Relaxed surfaces of Fe2CoNi (Pmmm)

Miller indices refer to the conventional cell with roughly a = 3.0 Å, b = 2.8 Å, c = 11.0 Å. A slab's termination, or an adsorbate's site, needn't be the most stable one. Unless it was free, the lattice is the bulk crystal's, which may come from another functional.

A (110) slab (12 Co, 24 Fe and 12 Ni atoms, net moment 102.9 μB), relaxed in r2SCAN:
48
Lattice="4.0883 0 0 0 10.9853 0 0 0 24.3366" pbc="T T F"
Fe 0.354 5.493 6.794
Fe 0.354 2.687 6.962
Fe 0.354 8.298 6.962
Fe 0.354 0 7.117
Ni 2.398 4.151 7.173
Ni 2.398 6.834 7.173
Co 2.398 1.389 7.258
Co 2.398 9.596 7.258
Ni 0.353 4.18 8.839
Ni 0.353 6.806 8.839
Co 0.353 1.418 9.122
Fe 2.398 2.802 9.146
Fe 2.398 8.183 9.146
Co 0.353 9.568 9.122
Fe 2.398 0 9.163
Fe 2.398 5.493 9.152
Fe 0.352 5.493 10.947
Fe 0.352 2.818 11.073
Fe 0.352 8.168 11.073
Fe 0.352 0 11.153
Co 2.396 1.431 11.185
Co 2.396 9.554 11.185
Ni 2.396 4.196 11.315
Ni 2.396 6.789 11.315
Ni 0.351 4.196 13.022
Ni 0.351 6.789 13.022
Fe 2.395 0 13.183
Co 0.351 1.431 13.151
Co 0.351 9.554 13.151
Fe 2.395 2.818 13.263
Fe 2.395 8.168 13.263
Fe 2.395 5.493 13.39
Fe 0.35 0 15.173
Co 2.394 1.418 15.215
Fe 0.35 2.802 15.19
Fe 0.35 5.493 15.185
Fe 0.35 8.183 15.19
Co 2.394 9.568 15.215
Ni 2.394 4.18 15.498
Ni 2.394 6.806 15.498
Co 0.35 1.389 17.078
Co 0.35 9.596 17.078
Fe 2.393 0 17.22
Ni 0.349 4.151 17.163
Ni 0.349 6.834 17.163
Fe 2.393 2.687 17.374
Fe 2.393 8.298 17.374
Fe 2.393 5.493 17.543

A (104) slab (12 Co, 24 Fe and 12 Ni atoms, net moment 104.2 μB), relaxed in r2SCAN with the first 16 atoms held:
48
Lattice="2.7896 0 0 0 16.2356 0 0 0 24.3024" pbc="T T F"
Fe 0 0 11.14
Co 1.395 2.048 11.119
Fe 0 4.067 11.131
Ni 1.395 6.112 11.114
Fe 0 8.118 11.14
Fe 0 12.168 11.149
Ni 1.395 10.124 11.166
Co 1.395 14.187 11.161
Co 1.395 4.249 13.142
Ni 1.395 8.313 13.137
Co 1.395 0.152 13.183
Fe 0 2.201 13.162
Fe 0 6.268 13.153
Fe 0 10.318 13.162
Ni 1.395 12.324 13.188
Fe 0 14.369 13.172
Fe 0 3.866 6.921
Fe 0 7.928 7.006
Fe 0 11.986 7.143
Fe 0 16.031 7.059
Ni 1.395 1.853 7.201
Ni 1.395 5.871 7.23
Co 1.395 14.028 7.232
Co 1.395 9.926 7.255
Ni 1.395 3.826 8.948
Fe 0 1.861 9.124
Fe 0 5.843 9.15
Ni 1.395 7.851 9.051
Fe 0 9.97 9.136
Fe 0 14.075 9.134
Co 1.395 16.11 9.108
Co 1.395 12.018 9.167
Co 1.395 6.418 15.135
Fe 0 0.34 15.179
Co 1.395 2.326 15.194
Fe 0 4.361 15.168
Fe 0 8.467 15.167
Fe 0 12.593 15.153
Ni 1.395 10.585 15.251
Ni 1.395 14.61 15.355
Co 1.395 8.51 17.048
Ni 1.395 0.348 17.102
Co 1.395 4.409 17.071
Ni 1.395 12.565 17.072
Fe 0 2.406 17.243
Fe 0 6.45 17.159
Fe 0 10.508 17.297
Fe 0 14.571 17.381

A (103) slab (10 Co, 20 Fe and 10 Ni atoms, net moment 87.1 μB), relaxed in r2SCAN with the first 16 atoms held:
40
Lattice="2.7896 0 0 0 14.1798 0 0 0 25.4452" pbc="T T F"
Fe 0 9.925 10.543
Ni 1.395 11.906 10.855
Fe 0 13.932 11.13
Co 1.395 1.749 11.429
Fe 0 3.78 11.701
Co 1.395 5.81 11.972
Fe 0 7.807 12.272
Ni 1.395 9.833 12.547
Fe 0 11.814 12.858
Ni 1.395 13.796 13.17
Fe 0 1.642 13.445
Co 1.395 3.639 13.744
Fe 0 5.669 14.016
Co 1.395 7.7 14.288
Fe 0 9.697 14.587
Ni 1.395 11.723 14.862
Fe 0 0.211 7.246
Co 1.395 2.186 7.546
Fe 0 4.18 7.636
Ni 1.395 6.189 8.074
Fe 0 8.197 8.074
Ni 1.395 10.122 8.639
Fe 0 12.173 8.682
Co 1.395 14.113 9.175
Fe 0 1.976 9.436
Co 1.395 3.981 9.684
Fe 0 5.942 9.979
Ni 1.395 7.924 10.094
Fe 0 13.756 15.138
Ni 1.395 1.548 15.629
Fe 0 3.515 15.738
Co 1.395 5.471 16.009
Fe 0 7.497 16.313
Co 1.395 9.52 16.487
Fe 0 11.45 16.943
Ni 1.395 13.485 17.031
Fe 0 1.232 17.632
Ni 1.395 3.241 17.641
Fe 0 5.262 18.04
Co 1.395 7.172 18.164

A (001) slab (4 Co, 8 Fe and 4 Ni atoms, net moment 34.9 μB), relaxed in r2SCAN with the first 8 atoms held:
16
Lattice="2.7896 0 0 0 2.9887 0 0 0 34.7723" pbc="T T F"
Fe 0 0 12.563
Co 1.395 1.494 13.964
Fe 0 0 15.322
Ni 1.395 1.494 16.717
Fe 0 0 18.055
Ni 1.395 1.494 19.394
Fe 0 0 20.789
Co 1.395 1.494 22.147
Fe 0 0 7.243
Ni 1.395 1.494 8.435
Fe 0 0 9.813
Co 1.395 1.494 11.174
Fe 0 0 23.559
Co 1.395 1.494 24.941
Fe 0 0 26.371
Ni 1.395 1.494 27.592
